Relaxed surfaces of Sc3Ag4Al4 (Immm)

Miller indices refer to the conventional cell with roughly a = 3.1 Å, b = 4.5 Å, c = 27.4 Å. A slab's termination, or an adsorbate's site, needn't be the most stable one. Unless it was free, the lattice is the bulk crystal's, which may come from another functional.

A (107) slab (20 Ag, 20 Al and 15 Sc atoms), relaxed in LDA:
55
Lattice="4.453 0 0 -2.2265 17.5359 0 0 0 25.6632" pbc="T T F"
Al 0 4.839 7.597
Al 0 17.382 7.749
Ag 0 7.596 7.834
Ag 2.226 12.503 7.826
Sc 2.226 2.931 7.89
Sc 2.226 15.539 7.941
Sc 0 10.693 8.017
Ag 0 0.944 8.327
Ag 2.226 5.955 8.261
Al 2.226 8.7 8.396
Al 0 13.604 8.37
Al 0 3.02 9.797
Ag 2.226 10.665 10.025
Al 0 15.622 9.962
Ag 0 5.762 10.127
Sc 2.226 1.133 10.414
Sc 0 8.705 10.423
Sc 2.226 13.672 10.394
Ag 2.226 4.089 10.611
Ag 2.226 16.675 10.689
Al 0 11.689 10.774
Al 2.226 6.773 10.902
Al 0 1.045 12.413
Ag 0 3.737 12.407
Ag 2.226 8.793 12.43
Al 0 13.682 12.393
Sc 2.226 11.69 12.832
Sc 0 16.618 12.751
Sc 0 6.762 12.912
Ag 2.226 14.588 13.233
Ag 2.226 2.108 13.256
Al 2.226 4.8 13.251
Al 0 9.699 13.27
Al 2.226 16.608 14.761
Al 0 11.692 14.889
Ag 2.226 6.706 14.975
Ag 0 1.756 15.052
Sc 0 4.712 15.249
Sc 0 14.676 15.24
Sc 2.226 9.709 15.269
Ag 2.226 0.083 15.536
Ag 2.226 12.716 15.638
Al 0 7.758 15.701
Al 2.226 2.825 15.867
Ag 2.226 4.901 17.336
Al 0 9.777 17.293
Al 2.226 14.681 17.268
Ag 2.226 17.426 17.402
Sc 0 12.688 17.646
Sc 2.226 7.842 17.722
Sc 0 2.914 17.773
Ag 2.226 10.878 17.837
Ag 0 15.785 17.829
Al 0 5.999 17.914
Al 2.226 1.006 18.066

A (114) slab (20 Ag, 20 Al and 15 Sc atoms), relaxed in LDA:
55
Lattice="5.4398 0 0 0.8693 14.6316 0 0 0 25.6399" pbc="T T F"
Al 5.35 6.66 7.651
Al 3.551 10.645 7.736
Sc 2.727 7.896 7.912
Ag 0.885 0.095 8.01
Ag 4.463 4.245 7.962
Sc 0.979 11.871 8.04
Sc 3.691 1.4 8.196
Ag 1.777 5.056 8.241
Ag 5.446 9.083 8.347
Al 0.899 2.586 8.535
Al 3.668 13.103 8.462
Al 3.676 5.87 9.855
Al 1.884 9.847 9.943
Ag 5.47 13.877 10.088
Ag 2.772 3.331 10.228
Sc 0.997 7.036 10.339
Sc 4.66 11.045 10.445
Sc 1.907 0.513 10.558
Ag 5.481 4.16 10.637
Ag 3.717 8.255 10.694
Al 1.887 12.264 10.826
Al 4.613 1.626 10.993
Al 1.88 4.951 12.249
Al 5.504 8.955 12.375
Ag 3.714 13.013 12.43
Ag 0.983 2.432 12.69
Sc 4.582 6.138 12.7
Sc 2.776 10.161 12.82
Ag 3.7 3.258 12.95
Sc 0.97 14.184 12.94
Ag 1.838 7.308 13.21
Al 5.487 11.366 13.265
Al 2.802 0.739 13.39
Al 5.509 4.063 14.647
Al 3.664 8.057 14.814
Ag 1.835 12.066 14.946
Ag 4.641 1.53 15.002
Sc 2.775 5.177 15.082
Sc 0.892 9.276 15.194
Sc 4.554 13.286 15.301
Ag 1.911 2.359 15.412
Ag 5.522 6.444 15.552
Al 3.667 10.474 15.697
Al 1.876 14.452 15.785
Al 3.783 3.104 17.105
Al 1.884 7.219 17.178
Ag 5.546 11.238 17.293
Ag 2.906 0.634 17.399
Sc 0.991 4.29 17.444
Ag 3.798 5.595 17.63
Sc 4.573 8.45 17.6
Ag 0.219 1.445 17.678
Sc 2.824 12.425 17.728
Al 2.001 9.676 17.904
Al 5.642 13.661 17.989

A (100) slab (28 Ag, 28 Al and 21 Sc atoms), relaxed in LDA:
77
Lattice="4.453 0 0 0 27.4166 0 0 0 24.2734" pbc="T T F"
Al 0 5.193 7.484
Al 0 22.223 7.484
Al 2.226 1.307 7.576
Ag 2.226 6.478 7.612
Sc 0 9.83 7.6
Sc 2.226 13.708 7.556
Sc 0 17.587 7.6
Ag 2.226 20.938 7.612
Al 2.226 26.11 7.576
Ag 0 2.604 7.673
Ag 0 24.812 7.673
Ag 2.226 11.182 8.729
Ag 2.226 16.235 8.729
Sc 0 0 8.928
Sc 2.226 3.889 8.918
Sc 2.226 23.528 8.918
Ag 0 7.363 9.021
Al 0 12.429 9.049
Al 0 14.987 9.049
Ag 0 20.054 9.021
Al 2.226 8.668 9.11
Al 2.226 18.749 9.11
Al 2.226 1.291 10.549
Al 0 5.068 10.548
Al 0 22.348 10.548
Al 2.226 26.126 10.549
Ag 0 2.533 10.598
Ag 2.226 6.39 10.612
Sc 0 9.927 10.599
Sc 2.226 13.708 10.583
Sc 0 17.489 10.599
Ag 2.226 21.026 10.612
Ag 0 24.883 10.598
Sc 0 0 12.137
Sc 2.226 3.823 12.137
Ag 0 7.3 12.137
Al 2.226 8.635 12.137
Ag 2.226 11.176 12.137
Al 0 12.431 12.137
Al 0 14.986 12.137
Ag 2.226 16.24 12.137
Al 2.226 18.781 12.137
Ag 0 20.116 12.137
Sc 2.226 23.594 12.137
Al 2.226 1.291 13.724
Ag 0 2.533 13.676
Al 0 5.068 13.725
Ag 2.226 6.39 13.662
Sc 0 9.927 13.675
Sc 2.226 13.708 13.691
Sc 0 17.489 13.675
Ag 2.226 21.026 13.662
Al 0 22.348 13.725
Ag 0 24.883 13.676
Al 2.226 26.126 13.724
Al 2.226 8.668 15.163
Al 0 12.429 15.225
Al 0 14.987 15.225
Al 2.226 18.749 15.163
Sc 0 0 15.346
Ag 0 7.363 15.253
Ag 0 20.054 15.253
Sc 2.226 3.889 15.356
Sc 2.226 23.528 15.356
Ag 2.226 11.182 15.545
Ag 2.226 16.235 15.545
Ag 0 2.604 16.6
Ag 0 24.812 16.6
Al 2.226 1.307 16.697
Ag 2.226 6.478 16.661
Sc 0 9.83 16.673
Sc 2.226 13.708 16.718
Sc 0 17.587 16.673
Ag 2.226 20.938 16.661
Al 2.226 26.11 16.697
Al 0 5.193 16.789
Al 0 22.223 16.789

A (001) slab (4 Ag, 4 Al and 3 Sc atoms), relaxed in LDA:
11
Lattice="3.1245 0 0 0 4.453 0 0 0 27.7343" pbc="T T F"
Ag 0 0 7.631
Al 0 2.226 8.767
Sc 1.562 0 10.036
Ag 0 2.226 11.323
Al 0 0 12.582
Sc 1.562 2.226 13.867
Al 0 0 15.152
Ag 0 2.226 16.411
Sc 1.562 0 17.698
Al 0 2.226 18.968
Ag 0 0 20.104

A (105) slab (16 Ag, 16 Al and 12 Sc atoms), relaxed in LDA with the first 18 atoms held:
44
Lattice="4.453 0 0 -2.2265 15.7776 0 0 0 25.6736" pbc="T T F"
Al 2.226 5.951 10.827
Ag 2.226 3.255 11.089
Sc 2.226 0.249 11.175
Al 0 13.028 11.264
Ag 2.226 14.116 11.884
Sc 2.226 11.137 11.984
Ag 2.226 8.158 12.085
Al 0 9.246 12.705
Sc 0 6.247 12.794
Ag 0 3.241 12.879
Al 0 0.545 13.141
Al 2.226 4.404 13.542
Ag 2.226 1.708 13.804
Sc 0 14.48 13.889
Al 0 11.482 13.979
Ag 2.226 12.569 14.598
Sc 2.226 9.59 14.699
Ag 2.226 6.611 14.8
Ag 0 6.188 7.76
Al 0 3.458 7.891
Al 2.226 7.403 8.178
Ag 2.227 4.655 8.406
Sc 2.227 1.683 8.487
Al 0 14.408 8.761
Ag 2.227 15.586 9.164
Sc 2.227 12.645 9.307
Ag 2.226 9.642 9.5
Sc 0 7.836 10.033
Al 0 10.782 10.023
Ag 0 4.799 10.267
Al 0 2.069 10.385
Al 0 7.695 15.42
Sc 0 4.658 15.466
Ag 0 1.639 15.661
Al 2.227 14.746 15.927
Al 2.227 2.811 16.264
Ag 2.227 0.116 16.411
Sc 0 12.853 16.567
Al 0 9.932 16.689
Ag 2.226 11.095 17.069
Sc 2.226 8.061 17.384
Ag 2.227 5.077 17.49
Al 0 6.299 17.886
Sc 0 3.332 18.052

A (112) slab (20 Ag, 20 Al and 15 Sc atoms), relaxed in LDA with the first 20 atoms held:
55
Lattice="5.4398 0 0 -0.9253 13.9449 0 0 0 27.086" pbc="T T F"
Sc 4.57 12.538 11.302
Al 1.851 13.802 11.538
Al 3.673 7.31 11.627
Sc 0.953 8.521 11.853
Ag 3.673 9.808 12.093
Ag 2.776 4.901 12.479
Ag 0.056 5.76 12.639
Ag 4.598 0.854 13.024
Sc 1.879 2.14 13.264
Al 4.598 3.351 13.49
Al 0.056 10.803 13.58
Sc 2.776 12.068 13.816
Al 1.879 6.841 14.142
Al 0.056 13.333 14.052
Sc 4.598 8.052 14.367
Ag 1.879 9.338 14.607
Ag 0.981 4.432 14.993
Ag 3.701 5.291 15.153
Ag 2.804 0.384 15.539
Sc 0.084 1.671 15.779
Ag 0.728 5.815 7.659
Ag 3.455 6.627 7.808
Ag 2.633 1.738 8.276
Sc 0.006 3.043 8.27
Al 2.637 4.261 8.429
Al 3.526 11.69 8.701
Sc 0.963 12.917 8.838
Al 4.579 0.272 9.016
Al -0.075 7.796 9.126
Sc 2.716 9.039 9.313
Ag -0.035 10.259 9.639
Ag 4.496 5.282 10.019
Ag 1.777 6.28 10.203
Ag 0.929 1.297 10.517
Sc 3.678 2.599 10.741
Al 0.975 3.802 10.959
Al 1.86 11.261 11.057
Al 2.81 2.888 16.024
Al 3.686 10.352 16.101
Sc 0.921 11.602 16.308
Al 3.689 12.885 16.587
Al 0.079 6.366 16.65
Sc 2.763 7.595 16.843
Ag 0.068 8.872 17.144
Ag 4.669 3.945 17.562
Ag 1.948 4.816 17.74
Ag 0.115 13.899 18.057
Sc 3.738 1.183 18.26
Al 1.111 2.452 18.369
Al 1.902 9.912 18.595
Sc 4.575 11.192 18.794
Al 2.012 12.453 18.913
Al 3.859 5.888 19.048
Sc 1.02 7.113 19.294
Ag 3.8 8.391 19.373

A (103) slab (16 Ag, 16 Al and 12 Sc atoms), relaxed in LDA:
44
Lattice="4.453 0 0 -2.2265 14.4873 0 0 0 27.1929" pbc="T T F"
Sc 2.226 2.418 7.639
Al 0 14.061 8.4
Ag 0 0.831 8.546
Ag 0 5.897 8.703
Al 2.226 7.154 8.991
Sc 2.226 12.427 9.207
Al 0 3.281 9.288
Ag 2.226 4.539 9.617
Ag 2.226 9.553 9.951
Al 0 10.77 10.282
Sc 2.226 1.68 10.468
Sc 0 7.878 10.762
Al 0 13.208 11.083
Ag 2.226 14.394 11.45
Ag 0 4.874 11.479
Al 2.226 6.172 11.838
Sc 2.226 11.479 12.122
Al 0 2.306 12.29
Ag 2.226 3.6 12.712
Ag 2.226 8.523 12.793
Al 0 9.739 13.11
Sc 2.226 0.644 13.418
Sc 0 6.768 13.775
Al 0 12.161 14.083
Ag 2.226 13.376 14.4
Ag 0 3.812 14.481
Al 2.226 5.106 14.902
Sc 2.226 10.42 15.071
Al 0 1.239 15.355
Ag 2.226 2.538 15.714
Ag 2.226 7.505 15.743
Al 0 8.691 16.11
Sc 0 14.021 16.431
Sc 0 5.732 16.724
Al 0 11.129 16.911
Ag 2.226 12.346 17.242
Ag 0 2.872 17.575
Al 2.226 4.131 17.905
Sc 2.226 9.473 17.986
Al 0 0.258 18.202
Ag 2.226 1.514 18.49
Ag 2.226 6.581 18.647
Al 0 7.839 18.792
Sc 0 4.994 19.554

A (101) slab (32 Ag, 32 Al and 24 Sc atoms), relaxed in LDA:
88
Lattice="4.453 0 0 0 27.594 0 0 0 27.3175" pbc="T T F"
Sc 0 27.5 7.676
Sc 2.226 3.838 8.023
Sc 0 17.655 8.087
Ag 0 7.137 8.396
Al 2.226 8.444 8.388
Ag 2.226 21.085 8.443
Al 0 22.386 8.457
Ag 0 2.375 8.911
Ag 2.226 10.997 8.901
Al 0 12.284 8.935
Ag 0 24.917 8.954
Al 2.226 26.175 8.983
Al 2.226 1.123 9.216
Al 0 14.906 9.228
Ag 2.226 16.189 9.262
Al 2.226 18.712 9.607
Al 0 4.793 9.684
Ag 2.226 6.112 9.705
Ag 0 20.017 9.716
Sc 0 9.56 9.958
Sc 2.226 23.444 10.045
Sc 2.226 13.462 10.403
Sc 0 27.364 10.642
Sc 2.226 3.389 11.034
Sc 0 17.284 10.981
Ag 0 6.891 11.383
Al 2.226 8.229 11.439
Ag 2.226 20.726 11.427
Al 0 22.056 11.509
Ag 2.226 10.737 11.779
Al 0 11.962 11.916
Ag 0 24.554 11.892
Al 2.226 25.793 11.951
Al 0 14.534 12.149
Ag 2.226 15.781 12.346
Al 2.226 0.753 12.353
Ag 0 1.984 12.617
Al 0 4.52 12.673
Al 2.226 18.315 12.662
Ag 2.226 5.857 12.818
Ag 0 19.65 12.837
Sc 0 9.224 13.162
Sc 2.226 23.089 13.242
Sc 2.226 13.118 13.591
Sc 0 26.858 13.726
Sc 0 16.887 14.075
Sc 2.226 3.158 14.156
Ag 0 6.525 14.499
Ag 2.226 20.326 14.48
Al 2.226 7.862 14.645
Ag 2.226 10.398 14.701
Al 0 21.661 14.656
Al 0 11.629 14.965
Ag 0 24.194 14.971
Al 2.226 25.442 15.169
Al 2.226 0.42 15.402
Al 0 14.183 15.366
Ag 2.226 15.422 15.425
Ag 0 1.644 15.539
Al 2.226 17.92 15.809
Al 0 4.153 15.879
Ag 2.226 5.491 15.935
Ag 0 19.25 15.89
Sc 0 8.993 16.283
Sc 2.226 22.692 16.337
Sc 2.226 12.612 16.675
Sc 0 26.514 16.915
Sc 0 16.531 17.272
Sc 2.226 2.822 17.359
Ag 0 6.27 17.612
Al 2.226 7.589 17.634
Ag 2.226 19.959 17.602
Al 0 21.264 17.711
Al 0 11.259 18.101
Ag 0 23.787 18.055
Al 2.226 25.07 18.089
Al 0 13.801 18.335
Al 2.226 0.098 18.382
Ag 0 1.385 18.417
Ag 2.226 10.007 18.407
Ag 2.226 15.059 18.363
Al 0 3.937 18.93
Ag 2.226 5.244 18.922
Al 2.226 17.59 18.861
Ag 0 18.891 18.875
Sc 2.226 22.321 19.231
Sc 0 8.544 19.295
Sc 2.226 12.476 19.642

A (110) slab (20 Ag, 20 Al and 15 Sc atoms), relaxed in LDA:
55
Lattice="5.4398 0 0 -2.7199 13.7083 0 0 0 27.6884" pbc="T T F"
Sc 3.574 3.892 7.568
Al 0.708 5.146 7.643
Ag 0.807 2.608 7.704
Al 2.731 1.251 8.721
Ag 2.602 6.379 8.82
Sc -2.66 13.652 8.789
Ag -0.148 7.247 8.859
Al -0.08 12.421 8.903
Al 1.758 8.616 9.947
Sc -0.901 9.881 9.925
Ag 4.56 2.507 9.984
Sc 1.848 3.806 10.067
Al -0.91 5.046 10.054
Ag 1.789 11.149 10.06
Al -1.743 12.4 11.242
Sc 3.712 0.026 11.312
Al 0.929 1.263 11.318
Ag 3.626 7.32 11.269
Ag 0.909 6.38 11.354
Al 0.039 8.634 12.522
Sc 2.757 9.862 12.526
Ag 0.049 11.16 12.526
Ag 2.738 2.538 12.598
Sc 0.023 3.815 12.585
Al 2.758 5.079 12.594
Sc 1.851 0 13.844
Al 4.586 1.287 13.84
Ag -0.866 6.42 13.833
Al 1.835 12.421 13.848
Ag 1.847 7.288 13.855
Al 3.663 8.63 15.094
Sc 0.958 9.893 15.103
Ag -1.756 11.171 15.09
Ag 0.932 2.548 15.163
Sc 3.664 3.846 15.162
Al 0.942 5.074 15.166
Ag 0.072 7.328 16.334
Al 2.725 1.308 16.446
Ag 2.795 6.388 16.419
Al 0.052 12.445 16.37
Sc 2.709 13.683 16.376
Ag 4.632 2.559 17.628
Al 1.891 8.663 17.634
Sc -0.867 9.903 17.621
Al -0.777 5.092 17.741
Ag 1.861 11.202 17.705
Sc 1.882 3.827 17.764
Al 1.061 1.287 18.785
Ag 1.129 6.461 18.829
Sc 3.641 0.056 18.899
Ag 3.819 7.33 18.868
Al -1.75 12.457 18.968
Al 0.273 8.562 20.046
Ag 0.174 11.1 19.984
Sc 2.847 9.816 20.12
